Relaxed structures from a DFT study of N on O's site in amorphous Ga-Zn oxide (Ga:Zn = 5:1)

They can include metastable forms and reference structures, such as a clean host or a free molecule. Learned potentials proposed many of the starting structures, and made any amorphous part.

A periodic cell (Ga60NO101Zn12, charge +1), relaxed in r2SCAN:
174
Lattice="12.8622 0 0 0 12.8622 0 0 0 12.8622" pbc="T T T"
Ga 4.35 1.562 0.013
O 12.271 6.573 0.05
O 2.62 2.203 0.14
O 9.616 8.381 0.137
O 10.456 1.188 0.4
O 2.068 5.769 0.48
O 6.691 8.343 0.467
Ga 2.537 9.89 0.496
O 7.725 1.136 0.551
O 8.018 5.622 0.568
O 4.955 5.951 0.594
O 1.061 8.772 0.77
Ga 8.216 7.368 0.912
O 0.388 0.363 1.03
O 3.825 8.665 1.041
Ga 9.851 10.017 1.034
O 5.687 11.052 1.035
O 10.541 4.664 1.306
O 2.781 11.533 1.266
O 0.353 3.877 1.441
Ga 3.524 5.519 1.598
Ga 12.218 5.46 1.583
Ga 11.561 0.677 1.77
O 4.545 1.017 1.819
Ga 6.645 9.691 1.805
O 8.314 10.524 1.905
Ga 7.482 1.779 2.232
Zn 12.739 8.55 2.262
Zn 4.513 11.981 2.254
Ga 1.579 12.47 2.344
O 3.287 3.815 2.408
O 10.969 9.374 2.363
O 6.194 3.091 2.512
O 10.741 12.124 2.519
Ga 1.504 3.171 2.645
Ga 10.338 3.485 2.722
O 8.438 7.806 2.675
Ga 4.523 2.5 2.885
O 8.58 3.138 2.942
O 12.696 6.655 2.904
O 0.507 11.059 2.91
Zn 4.025 8.285 3.007
O 1.776 1.435 3.135
O 11.417 2.009 3.07
O 3.306 6.45 3.168
O 5.887 8.819 3.236
Zn 8.942 11.833 3.247
O 6.005 5.866 3.268
O 7.61 0.351 3.379
Ga 7.216 4.385 3.553
Ga 11.653 10.868 3.639
Ga 9.583 8.731 3.873
Ga 6.999 7.39 4.002
O 2.55 12.034 4.031
O 5.268 11.707 4.089
O 1.131 4.191 4.196
O 10.853 4.445 4.223
O 12.807 9.165 4.313
O 3.147 9.485 4.267
Ga 2.207 5.685 4.422
Ga 1.501 10.298 4.391
O 9.979 10.5 4.436
O 8.188 5.699 4.453
Ga 2.755 0.862 4.655
O 4.247 1.929 4.668
Ga 12.508 7.312 4.757
O 10.633 7.448 4.757
Ga 6.68 12.577 4.835
Zn 11.221 1.281 4.919
Ga 5.106 5.54 4.894
O 6.067 3.967 5.066
Ga 9.848 5.804 5.07
O 8.104 8.509 5.062
O 12.021 12.312 5.144
Ga 12.407 4.168 5.194
O 1.511 7.175 5.154
Ga 4.385 10.511 5.166
O 5.618 7.114 5.596
O 9.583 0.679 5.693
O 3.467 5.079 5.672
O 7.785 11.428 5.757
Ga 5.493 2.572 6.043
O 12.393 5.768 6.018
O 1.746 0.924 6.146
O 12.305 2.586 6.088
Zn 9.89 11.659 6.077
O 6.482 0.997 6.18
Ga 7.345 9.701 6.193
O 5.523 9.585 6.312
O 1.156 10.711 6.334
Ga 0.479 12.428 6.382
O 3.747 11.432 6.691
Ga 8.284 1.277 6.819
O 10.002 5.499 6.908
O 7.969 3.048 6.958
Ga 1.572 7.426 6.971
Ga 4.812 7.91 7.079
O 3.021 8.562 7.077
Ga 0.829 2.131 7.214
O 12.643 7.908 7.194
O 10.735 10.428 7.316
Ga 3.494 4.854 7.537
Zn 12.492 9.801 7.474
O 4.672 3.265 7.577
Ga 11.466 6.498 7.643
Ga 9.128 4.134 7.748
Ga 2.549 10.267 7.705
O 7.918 9.139 7.862
O 0.172 0.483 8.04
O 1.906 3.38 7.974
O 2.043 6.055 8.098
O 4.731 6.173 8.11
Ga 4.935 11.693 8.119
O 8.788 0.405 8.398
Ga 9.658 9.402 8.355
O 4.535 0.482 8.72
O 10.307 3.062 8.716
O 10.168 7.636 8.705
O 6.56 11.18 8.709
O 1.103 9.683 8.761
O 5.105 8.583 8.861
O 8.253 5.185 9.026
Ga 4.911 2.21 9.118
O 12.251 5.659 9.12
O 3.567 10.864 9.221
Ga 6.713 9.415 9.395
Ga 9.765 1.49 9.486
Ga 1.106 6.104 9.702
Ga 8.82 6.825 9.725
Zn 8.008 12.009 9.688
O 6.586 2.485 9.823
Ga 2.027 3.201 9.82
Ga 5.369 6.846 9.802
Ga 12.845 0.07 9.856
Zn 11.552 4.073 9.859
O 9.383 10.434 9.883
Ga 7.054 4.255 10.038
O 7.239 7.697 10.076
O 0.279 2.586 10.207
Zn 3.405 0.031 10.292
O 3.508 2.316 10.292
O 12.442 11.188 10.343
O 11.229 0.807 10.438
Ga 3.979 9.473 10.463
Ga 0.715 9.535 10.56
O 1.85 4.782 10.711
O 5.747 5.293 10.698
O 1.146 7.581 10.815
O 1.554 0.136 10.856
O 5.637 10.082 11.032
Ga 10.82 10.614 10.998
O 8.819 1.317 11.076
O 4.295 7.704 11.143
O 9.81 6.311 11.248
O 11.765 9.002 11.257
O 10.622 3.746 11.503
O 2.387 9.917 11.479
O 7.607 11.976 11.603
N 0.222 2.537 11.725
O 7.921 3.862 11.672
O 4.658 0.04 11.828
Ga 7.235 2.105 11.769
Ga 11.244 2.093 11.901
Ga 10.957 7.541 12.01
Ga 5.913 11.54 12.139
Ga 1.287 1.097 12.412
Ga 9.407 4.8 12.448
Ga 9 0.032 12.513
O 5.661 2.78 12.517
Zn 1.435 4.005 12.553
Ga 1.191 7.206 12.64
O 10.174 11.328 12.596
Zn 6.236 4.736 12.7
Ga 5.009 7.701 12.852

A periodic cell (Ga60NO101Zn12, charge +1), relaxed in HSE06:
174
Lattice="12.8622 0 0 0 12.8622 0 0 0 12.8622" pbc="T T T"
Ga 4.35 1.564 0.013
O 12.265 6.576 0.043
O 2.622 2.198 0.118
O 9.621 8.376 0.141
O 10.477 1.166 0.382
O 2.072 5.772 0.451
O 6.694 8.339 0.466
Ga 2.534 9.886 0.492
O 7.75 1.156 0.56
O 8.025 5.63 0.554
O 4.955 5.958 0.606
O 1.068 8.762 0.762
Ga 8.22 7.369 0.911
O 0.393 0.369 1.038
O 3.835 8.68 1.036
Ga 9.845 10.011 1.032
O 5.704 11.057 1.032
O 10.542 4.658 1.308
O 2.776 11.52 1.276
O 0.363 3.895 1.451
Ga 3.509 5.525 1.586
Ga 12.211 5.461 1.572
Ga 11.562 0.677 1.768
O 4.531 1.024 1.817
Ga 6.643 9.684 1.799
O 8.314 10.502 1.912
Ga 7.491 1.778 2.244
Zn 4.519 11.984 2.245
Zn 12.738 8.553 2.251
Ga 1.579 12.468 2.346
O 3.286 3.821 2.4
O 10.971 9.383 2.354
O 10.744 12.126 2.517
O 6.198 3.072 2.553
Ga 1.507 3.185 2.654
Ga 10.336 3.491 2.728
O 8.445 7.794 2.673
Ga 4.516 2.503 2.88
O 8.58 3.142 2.946
O 12.677 6.659 2.887
O 0.507 11.064 2.923
Zn 4.02 8.292 3.008
O 1.773 1.448 3.131
O 11.398 2.005 3.063
O 3.268 6.471 3.132
O 5.892 8.8 3.222
Zn 8.944 11.822 3.237
O 6 5.851 3.318
O 7.614 0.343 3.378
Ga 7.22 4.373 3.581
Ga 11.65 10.868 3.627
Ga 9.583 8.726 3.871
Ga 7.008 7.384 3.994
O 2.54 12.048 4.031
O 5.261 11.716 4.099
O 1.145 4.205 4.204
O 10.861 4.444 4.226
O 12.818 9.153 4.301
O 3.146 9.5 4.271
Ga 2.242 5.685 4.419
Ga 1.498 10.299 4.393
O 9.989 10.492 4.428
O 8.201 5.695 4.452
Ga 2.741 0.874 4.647
O 4.233 1.94 4.664
Ga 12.511 7.3 4.726
O 10.636 7.447 4.748
Ga 6.686 12.571 4.832
Zn 11.22 1.281 4.925
Ga 5.165 5.529 4.969
O 8.1 8.511 5.049
O 6.102 3.953 5.11
Ga 9.858 5.805 5.073
O 12.023 12.314 5.147
Ga 12.417 4.178 5.194
O 1.506 7.151 5.156
Ga 4.376 10.525 5.176
O 5.648 7.114 5.641
O 9.584 0.672 5.702
O 3.495 5.087 5.674
O 7.782 11.413 5.742
Ga 5.476 2.552 6.04
O 12.374 5.782 6.006
O 1.742 0.925 6.14
O 12.318 2.598 6.084
Zn 9.891 11.648 6.07
O 6.489 0.998 6.167
Ga 7.335 9.691 6.184
O 5.514 9.584 6.304
O 1.154 10.713 6.327
Ga 0.484 12.428 6.377
O 3.74 11.42 6.71
Ga 8.287 1.277 6.818
O 10.004 5.5 6.91
O 7.991 3.041 6.971
Ga 1.568 7.408 6.965
Ga 4.805 7.915 7.089
O 3.008 8.55 7.09
Ga 0.828 2.125 7.213
O 12.657 7.896 7.228
O 10.731 10.422 7.322
Ga 3.494 4.85 7.54
Zn 12.491 9.789 7.45
O 4.663 3.252 7.573
Ga 11.465 6.5 7.645
Ga 2.542 10.257 7.711
Ga 9.133 4.138 7.752
O 7.915 9.148 7.854
O 0.183 0.477 8.038
O 1.903 3.367 7.977
O 2.038 6.038 8.09
O 4.719 6.169 8.123
Ga 4.921 11.684 8.139
O 8.778 0.419 8.405
Ga 9.651 9.402 8.354
O 4.543 0.476 8.732
O 10.305 3.069 8.724
O 10.155 7.636 8.698
O 6.55 11.17 8.706
O 1.086 9.726 8.765
O 5.101 8.578 8.862
O 8.25 5.182 9.026
Ga 4.912 2.206 9.117
O 12.25 5.657 9.116
O 3.564 10.848 9.225
Ga 6.706 9.409 9.382
Ga 9.762 1.498 9.484
Ga 1.103 6.101 9.694
Ga 8.815 6.823 9.718
Zn 8.001 12.004 9.676
O 6.575 2.494 9.833
Ga 2.024 3.2 9.819
Ga 5.369 6.846 9.805
Ga 12.84 0.061 9.853
Zn 11.555 4.069 9.863
O 9.384 10.434 9.88
Ga 7.056 4.255 10.039
O 7.237 7.697 10.057
O 0.284 2.596 10.23
Zn 3.4 0.053 10.304
O 3.505 2.317 10.278
O 11.234 0.823 10.419
O 12.436 11.194 10.373
Ga 3.983 9.476 10.473
Ga 0.711 9.54 10.557
O 1.843 4.78 10.699
O 5.758 5.3 10.698
O 1.138 7.58 10.803
O 1.543 0.147 10.854
O 5.64 10.089 11.028
Ga 10.813 10.609 11.002
O 8.833 1.338 11.082
O 4.311 7.713 11.147
O 9.804 6.319 11.243
O 11.76 9.001 11.252
O 10.627 3.752 11.513
O 2.384 9.906 11.479
O 7.591 12.021 11.592
N 0.217 2.534 11.714
O 7.922 3.867 11.669
O 4.65 0.037 11.84
Ga 7.247 2.114 11.779
Ga 11.241 2.093 11.891
Ga 10.954 7.542 12.003
Ga 5.913 11.545 12.135
Ga 1.277 1.102 12.412
Ga 9.406 4.804 12.442
Ga 9.002 0.042 12.506
O 5.671 2.773 12.528
Zn 1.433 3.999 12.55
Ga 1.183 7.204 12.625
O 10.146 11.318 12.589
Zn 6.23 4.744 12.69
Ga 5.01 7.702 12.859

A periodic cell (Ga60NO101Zn12, net moment 1 μB), relaxed in r2SCAN:
174
Lattice="12.8622 0 0 0 12.8622 0 0 0 12.8622" pbc="T T T"
Ga 4.413 1.557 0.063
O 12.261 6.549 0.079
O 9.599 8.32 0.096
O 2.687 2.155 0.172
O 10.511 1.128 0.33
O 2.124 5.7 0.369
O 6.689 8.334 0.45
O 7.765 1.14 0.53
Ga 2.535 9.886 0.516
O 7.987 5.606 0.59
O 4.958 5.951 0.614
O 1.085 8.726 0.788
Ga 8.199 7.356 0.916
O 3.852 8.682 1.031
Ga 9.859 9.973 0.989
O 5.72 11.061 1.023
O 0.45 0.315 1.125
O 2.814 11.527 1.298
O 10.515 4.701 1.383
O 0.38 3.909 1.482
Ga 3.508 5.509 1.598
Ga 12.213 5.461 1.634
Ga 11.595 0.676 1.736
Ga 6.657 9.685 1.788
O 4.612 1.01 1.867
O 8.329 10.51 1.858
Ga 7.455 1.773 2.208
Zn 12.744 8.509 2.275
O 10.972 9.345 2.316
Zn 4.542 11.966 2.257
O 3.295 3.822 2.442
Ga 1.622 12.452 2.428
O 6.169 3.087 2.511
O 10.778 12.106 2.453
Ga 1.508 3.208 2.713
O 8.433 7.818 2.663
Ga 10.324 3.471 2.756
Ga 4.503 2.489 2.942
O 8.556 3.141 2.908
O 0.575 10.988 2.884
O 11.413 2.003 3.043
O 12.708 6.637 2.957
Zn 4.047 8.283 2.984
O 3.189 6.517 3.095
O 1.787 1.48 3.228
O 5.904 8.817 3.221
Zn 8.98 11.847 3.166
O 5.957 5.886 3.289
O 7.633 0.342 3.351
Ga 7.191 4.394 3.519
Ga 11.691 10.873 3.595
Ga 9.59 8.755 3.849
Ga 7.005 7.402 4.004
O 5.291 11.705 4.083
O 2.547 12.075 4.105
O 1.143 4.254 4.248
O 3.187 9.512 4.212
O 10.826 4.419 4.266
O 12.769 9.162 4.273
O 8.177 5.71 4.399
Ga 2.192 5.788 4.449
Ga 1.504 10.217 4.389
O 9.987 10.529 4.365
O 4.232 1.937 4.733
O 10.612 7.449 4.718
Ga 2.716 0.892 4.773
Ga 6.713 12.564 4.816
Zn 11.302 1.266 4.898
Ga 12.485 7.376 4.856
Ga 5.157 5.547 4.96
Ga 9.827 5.82 5.049
O 12.118 12.318 4.999
O 6.089 3.96 5.05
O 8.114 8.532 5.051
Ga 12.403 4.213 5.215
O 1.487 7.242 5.236
Ga 4.366 10.551 5.175
O 5.697 7.121 5.647
O 9.652 0.666 5.662
O 3.489 5.172 5.657
O 7.797 11.428 5.77
Zn 9.88 11.638 6.041
O 6.544 1.004 6.144
Ga 5.545 2.572 6.059
O 12.347 2.611 6.087
O 12.35 5.8 6.053
Ga 7.34 9.701 6.194
O 1.699 0.919 6.298
O 5.519 9.61 6.3
O 1.232 10.623 6.253
Ga 0.496 12.344 6.333
O 3.768 11.495 6.695
Ga 8.346 1.29 6.767
O 8.042 3.066 6.857
O 9.935 5.587 6.895
O 3.056 8.623 7.028
Ga 1.503 7.611 7.066
Ga 4.812 7.939 7.078
O 12.528 8.047 7.097
Ga 0.905 2.323 7.227
O 10.645 10.31 7.177
Ga 3.451 4.922 7.528
O 4.798 3.313 7.572
Ga 11.415 6.605 7.613
Zn 12.469 10.044 7.648
Ga 9.098 4.191 7.719
Ga 2.545 10.302 7.691
O 2.114 3.611 7.821
O 7.867 9.13 7.881
O 12.781 12.181 8.033
O 2.01 6.227 8.147
O 4.711 6.194 8.116
Ga 4.934 11.722 8.144
Ga 9.618 9.413 8.336
O 8.83 0.467 8.37
O 4.564 0.515 8.747
O 10.115 7.661 8.734
O 6.568 11.216 8.731
O 10.228 3.223 8.835
O 1.156 9.509 8.761
O 5.102 8.593 8.867
O 0.666 1.839 8.994
O 8.19 5.232 8.996
Ga 4.924 2.263 9.102
O 12.157 5.746 9.095
O 3.561 10.867 9.208
Ga 6.689 9.445 9.413
Ga 9.83 1.538 9.454
Ga 0.112 0.043 9.721
Ga 1.936 3.045 9.652
Ga 1.04 6.067 9.69
Ga 8.771 6.853 9.729
Zn 8.059 12.051 9.657
O 6.608 2.494 9.83
Ga 5.354 6.854 9.804
O 9.449 10.501 9.839
Ga 7.056 4.266 10.048
Zn 11.111 4.536 10.048
O 7.22 7.729 10.129
Zn 3.433 0.15 10.324
O 11.331 0.854 10.327
O 3.507 2.392 10.255
Ga 3.964 9.482 10.458
O 12.56 11.172 10.537
O 1.508 4.555 10.591
Ga 0.735 9.503 10.578
O 5.751 5.307 10.713
O 1.139 7.517 10.845
O 1.615 0.095 10.914
O 8.872 1.301 11.042
O 5.627 10.09 11.032
Ga 10.883 10.602 10.98
O 4.288 7.703 11.14
O 9.851 6.209 11.191
O 11.743 8.931 11.202
O 2.4 9.882 11.499
O 7.63 11.984 11.577
Ga 7.28 2.093 11.74
O 10.659 3.73 11.664
O 7.953 3.859 11.66
O 4.716 0.069 11.839
Ga 11.317 2.039 11.82
N 0.252 2.441 11.983
Ga 10.96 7.493 11.992
Ga 5.941 11.549 12.127
Ga 9.04 0.015 12.49
Ga 1.351 1.007 12.489
O 5.713 2.775 12.522
Zn 1.462 3.935 12.528
Ga 9.389 4.755 12.553
O 10.172 11.281 12.564
Zn 6.208 4.717 12.7
Ga 1.191 7.162 12.655
Ga 5.004 7.693 12.844

A periodic cell (Ga60NO101Zn12, net moment 1 μB), relaxed in HSE06:
174
Lattice="12.8622 0 0 0 12.8622 0 0 0 12.8622" pbc="T T T"
Ga 4.414 1.56 0.064
O 2.688 2.154 0.139
O 12.255 6.557 0.081
O 9.606 8.322 0.103
O 10.524 1.107 0.323
O 2.131 5.707 0.353
O 6.693 8.331 0.449
O 7.786 1.157 0.541
Ga 2.536 9.878 0.516
O 7.999 5.618 0.575
O 4.957 5.955 0.621
O 1.094 8.716 0.788
Ga 8.205 7.36 0.916
O 3.86 8.689 1.029
Ga 9.855 9.972 0.992
O 5.735 11.063 1.017
O 0.456 0.315 1.137
O 2.811 11.51 1.311
O 10.521 4.688 1.373
O 0.392 3.93 1.499
Ga 3.5 5.512 1.591
Ga 12.207 5.462 1.629
Ga 11.596 0.673 1.737
Ga 6.656 9.679 1.781
O 4.59 1.016 1.863
O 8.329 10.491 1.867
Ga 7.47 1.773 2.222
Zn 4.55 11.969 2.248
Zn 12.739 8.515 2.268
O 10.971 9.355 2.315
O 3.298 3.823 2.43
Ga 1.623 12.442 2.432
O 6.177 3.066 2.548
O 10.783 12.106 2.457
Ga 1.512 3.223 2.722
O 8.443 7.808 2.663
Ga 10.324 3.476 2.757
Ga 4.499 2.489 2.938
O 8.559 3.147 2.914
O 12.687 6.643 2.947
O 0.575 10.987 2.898
O 11.394 1.997 3.037
Zn 4.043 8.29 2.987
O 3.182 6.519 3.083
O 1.785 1.494 3.223
O 5.91 8.8 3.207
Zn 8.984 11.834 3.162
O 5.966 5.874 3.32
O 7.639 0.334 3.352
Ga 7.196 4.383 3.546
Ga 11.692 10.875 3.596
Ga 9.591 8.752 3.848
Ga 7.015 7.395 3.997
O 5.285 11.712 4.092
O 2.538 12.089 4.106
O 3.186 9.525 4.217
O 1.154 4.266 4.255
O 10.836 4.427 4.259
O 12.777 9.153 4.268
O 8.188 5.705 4.403
Ga 2.218 5.786 4.45
Ga 1.501 10.214 4.396
O 9.995 10.522 4.365
O 4.223 1.945 4.727
O 10.611 7.451 4.717
Ga 2.704 0.906 4.762
Ga 12.485 7.365 4.828
Ga 6.716 12.559 4.814
Zn 11.303 1.262 4.902
Ga 5.192 5.544 4.998
O 8.11 8.535 5.039
O 12.126 12.318 5.004
O 6.108 3.956 5.079
Ga 9.836 5.822 5.051
Ga 12.409 4.223 5.21
O 1.482 7.222 5.232
Ga 4.36 10.561 5.184
O 9.655 0.659 5.677
O 3.51 5.179 5.66
O 5.715 7.118 5.674
O 7.791 11.414 5.759
O 12.336 5.81 6.041
Zn 9.873 11.626 6.04
O 6.552 1.007 6.129
Ga 5.534 2.559 6.051
O 12.357 2.625 6.078
Ga 7.329 9.692 6.186
O 1.693 0.925 6.287
O 5.511 9.602 6.289
O 1.234 10.623 6.253
Ga 0.505 12.342 6.334
O 3.764 11.479 6.714
Ga 8.347 1.291 6.766
O 8.059 3.062 6.86
O 9.94 5.585 6.895
O 3.045 8.605 7.035
Ga 1.496 7.589 7.055
Ga 4.806 7.937 7.081
O 12.537 8.041 7.11
Ga 0.905 2.324 7.221
O 10.643 10.319 7.199
Ga 3.45 4.921 7.526
O 4.797 3.293 7.566
Ga 11.414 6.611 7.61
Zn 12.473 10.041 7.638
Ga 9.1 4.194 7.716
Ga 2.54 10.282 7.698
O 2.119 3.609 7.807
O 7.867 9.139 7.873
O 12.795 12.19 8.031
O 2.002 6.216 8.145
O 4.7 6.187 8.126
Ga 4.916 11.71 8.166
Ga 9.611 9.413 8.34
O 8.814 0.481 8.379
O 10.104 7.662 8.726
O 6.556 11.201 8.726
O 4.57 0.505 8.767
O 10.228 3.217 8.822
O 1.148 9.525 8.771
O 5.101 8.582 8.864
O 0.671 1.847 8.983
O 8.197 5.223 9.002
Ga 4.933 2.254 9.096
O 12.153 5.753 9.091
O 3.557 10.841 9.21
Ga 6.681 9.434 9.398
Ga 9.825 1.542 9.452
Ga 1.939 3.049 9.631
Zn 8.048 12.04 9.643
Ga 0.105 0.047 9.718
Ga 1.033 6.066 9.688
Ga 8.772 6.849 9.726
O 6.602 2.501 9.842
Ga 5.354 6.853 9.803
O 9.447 10.497 9.843
Zn 11.121 4.516 10.026
Ga 7.058 4.265 10.052
O 7.221 7.725 10.108
O 3.507 2.399 10.231
Zn 3.423 0.186 10.343
O 11.335 0.874 10.314
Ga 3.967 9.481 10.469
O 12.549 11.178 10.543
O 1.482 4.54 10.577
Ga 0.731 9.513 10.579
O 5.76 5.311 10.709
O 1.13 7.511 10.843
O 1.598 0.113 10.915
O 5.63 10.095 11.026
Ga 10.878 10.602 10.984
O 8.89 1.328 11.055
O 4.304 7.71 11.143
O 9.849 6.224 11.191
O 11.742 8.938 11.207
O 2.397 9.872 11.503
O 10.652 3.734 11.649
O 7.61 12.034 11.564
O 7.95 3.867 11.663
Ga 11.295 2.04 11.816
Ga 7.29 2.102 11.752
O 4.704 0.065 11.853
N 0.226 2.444 12.02
Ga 10.959 7.498 11.991
Ga 5.939 11.553 12.12
Ga 9.038 0.025 12.485
Ga 1.337 1.012 12.494
O 5.721 2.769 12.534
Zn 1.472 3.932 12.524
Ga 9.393 4.765 12.541
Ga 1.184 7.16 12.649
O 10.144 11.275 12.558
Zn 6.208 4.725 12.692
Ga 5.008 7.692 12.85

A periodic cell (Ga60NO101Zn12, charge -1), relaxed in r2SCAN:
174
Lattice="12.8622 0 0 0 12.8622 0 0 0 12.8622" pbc="T T T"
Ga 4.48 1.476 0.1
O 12.239 6.55 0.09
O 9.57 8.296 0.089
O 10.625 1.169 0.195
O 2.76 1.93 0.366
O 2.067 5.733 0.424
O 7.853 1.181 0.522
O 7.974 5.57 0.534
O 6.672 8.301 0.468
Ga 2.534 9.895 0.494
O 4.933 5.934 0.632
O 1.064 8.759 0.775
Ga 8.182 7.314 0.916
O 3.827 8.669 1.03
Ga 9.84 9.96 0.964
O 5.702 11.018 1.044
O 0.435 0.36 1.06
O 2.822 11.534 1.272
O 10.473 4.724 1.399
O 0.316 3.941 1.534
Ga 3.477 5.503 1.612
Ga 11.586 0.701 1.681
Ga 12.165 5.499 1.68
Ga 6.651 9.654 1.807
O 4.827 0.976 1.914
O 8.326 10.471 1.877
Ga 7.407 1.772 2.193
Zn 12.74 8.541 2.273
O 10.954 9.35 2.3
Zn 4.524 11.94 2.288
O 3.285 3.809 2.433
O 10.766 12.135 2.417
Ga 1.612 12.502 2.353
O 6.163 3.135 2.51
Ga 1.494 3.224 2.71
O 8.43 7.775 2.662
Ga 10.3 3.47 2.761
O 0.567 11.042 2.849
Ga 4.508 2.485 2.923
O 8.538 3.123 2.94
O 11.386 2 3.017
O 12.683 6.684 2.972
Zn 4.035 8.272 2.983
O 3.183 6.511 3.115
Zn 8.977 11.863 3.136
O 1.751 1.493 3.222
O 5.896 8.782 3.237
O 7.625 0.344 3.342
O 5.95 5.873 3.345
Ga 7.187 4.378 3.57
Ga 11.688 10.912 3.575
Ga 9.585 8.771 3.819
Ga 7.008 7.379 4.027
O 2.585 12.094 4.02
O 5.32 11.665 4.09
O 12.776 9.212 4.249
O 3.193 9.531 4.189
O 1.153 4.277 4.254
O 10.841 4.428 4.255
Ga 1.522 10.275 4.343
O 9.985 10.553 4.341
O 8.186 5.699 4.428
Ga 2.189 5.813 4.489
Ga 2.705 0.891 4.742
O 4.221 1.938 4.716
O 10.602 7.475 4.715
Ga 6.717 12.566 4.814
Zn 11.316 1.284 4.888
Ga 12.477 7.432 4.875
Ga 5.154 5.529 5.023
Ga 9.849 5.829 5.049
O 8.114 8.55 5.03
O 12.127 12.335 4.985
O 6.082 3.939 5.095
Ga 12.415 4.22 5.223
O 1.476 7.282 5.242
Ga 4.389 10.522 5.186
O 9.653 0.675 5.631
O 3.472 5.191 5.705
O 5.735 7.088 5.71
O 7.797 11.435 5.783
O 12.333 5.819 6.039
Zn 9.871 11.649 6.031
O 6.543 1.007 6.142
Ga 5.498 2.549 6.085
O 12.388 2.612 6.076
Ga 7.346 9.704 6.194
O 1.274 10.651 6.212
O 1.718 0.919 6.278
O 5.532 9.585 6.308
Ga 0.502 12.359 6.325
O 3.808 11.512 6.685
Ga 8.356 1.291 6.757
O 8.072 3.067 6.849
O 9.936 5.592 6.899
O 12.492 8.081 7.046
O 3.087 8.646 6.989
Ga 1.492 7.696 7.074
Ga 4.816 7.917 7.105
Ga 0.975 2.352 7.235
O 10.621 10.306 7.155
O 4.722 3.291 7.577
Ga 3.362 4.91 7.59
Ga 11.413 6.619 7.604
Zn 12.458 10.067 7.64
Ga 9.107 4.192 7.726
Ga 2.571 10.32 7.661
O 7.858 9.132 7.882
O 2.029 3.655 7.951
O 12.782 12.096 8.007
O 1.983 6.298 8.124
O 4.671 6.17 8.164
Ga 4.949 11.747 8.162
O 8.867 0.462 8.341
Ga 9.608 9.422 8.335
O 10.103 7.667 8.727
O 1.182 9.455 8.706
O 4.546 0.525 8.766
O 6.58 11.237 8.77
O 0.651 1.708 8.908
O 10.224 3.237 8.87
O 5.112 8.581 8.88
O 8.163 5.234 8.977
Ga 4.782 2.296 9.148
O 12.149 5.775 9.09
O 3.576 10.847 9.189
Ga 6.697 9.452 9.423
Ga 9.861 1.527 9.453
Ga 1.042 6.092 9.669
Ga 8.762 6.846 9.718
Zn 8.068 12.095 9.706
Ga 0.129 12.858 9.694
O 6.503 2.515 9.838
Ga 5.349 6.84 9.824
O 9.443 10.504 9.837
Ga 1.63 2.908 10.001
Ga 7.048 4.253 10.043
Zn 11.104 4.572 10.061
O 7.227 7.731 10.135
O 11.338 0.811 10.319
O 3.369 2.326 10.304
Zn 3.427 0.151 10.354
Ga 0.746 9.479 10.541
Ga 3.974 9.473 10.45
O 12.551 11.105 10.466
O 1.578 4.679 10.62
O 5.79 5.319 10.761
O 1.117 7.546 10.844
O 8.776 1.196 10.944
O 1.618 12.815 10.922
O 5.637 10.066 11.04
Ga 10.879 10.576 10.974
O 4.28 7.692 11.147
O 9.852 6.174 11.169
O 11.714 8.904 11.198
O 2.409 9.868 11.479
O 8.021 3.799 11.599
Ga 7.271 2.073 11.714
Ga 11.592 2.08 11.744
N 0.524 2.488 11.653
O 10.77 3.726 11.694
O 7.696 11.887 11.658
O 4.808 0.047 11.819
Ga 10.935 7.473 11.987
Ga 5.987 11.504 12.153
Ga 1.403 1.033 12.425
Ga 9.11 0.045 12.46
Zn 1.24 4.061 12.548
Ga 9.41 4.7 12.538
O 5.738 2.755 12.55
O 10.22 11.277 12.569
Zn 6.198 4.698 12.72
Ga 1.163 7.188 12.654
Ga 4.984 7.674 12.854
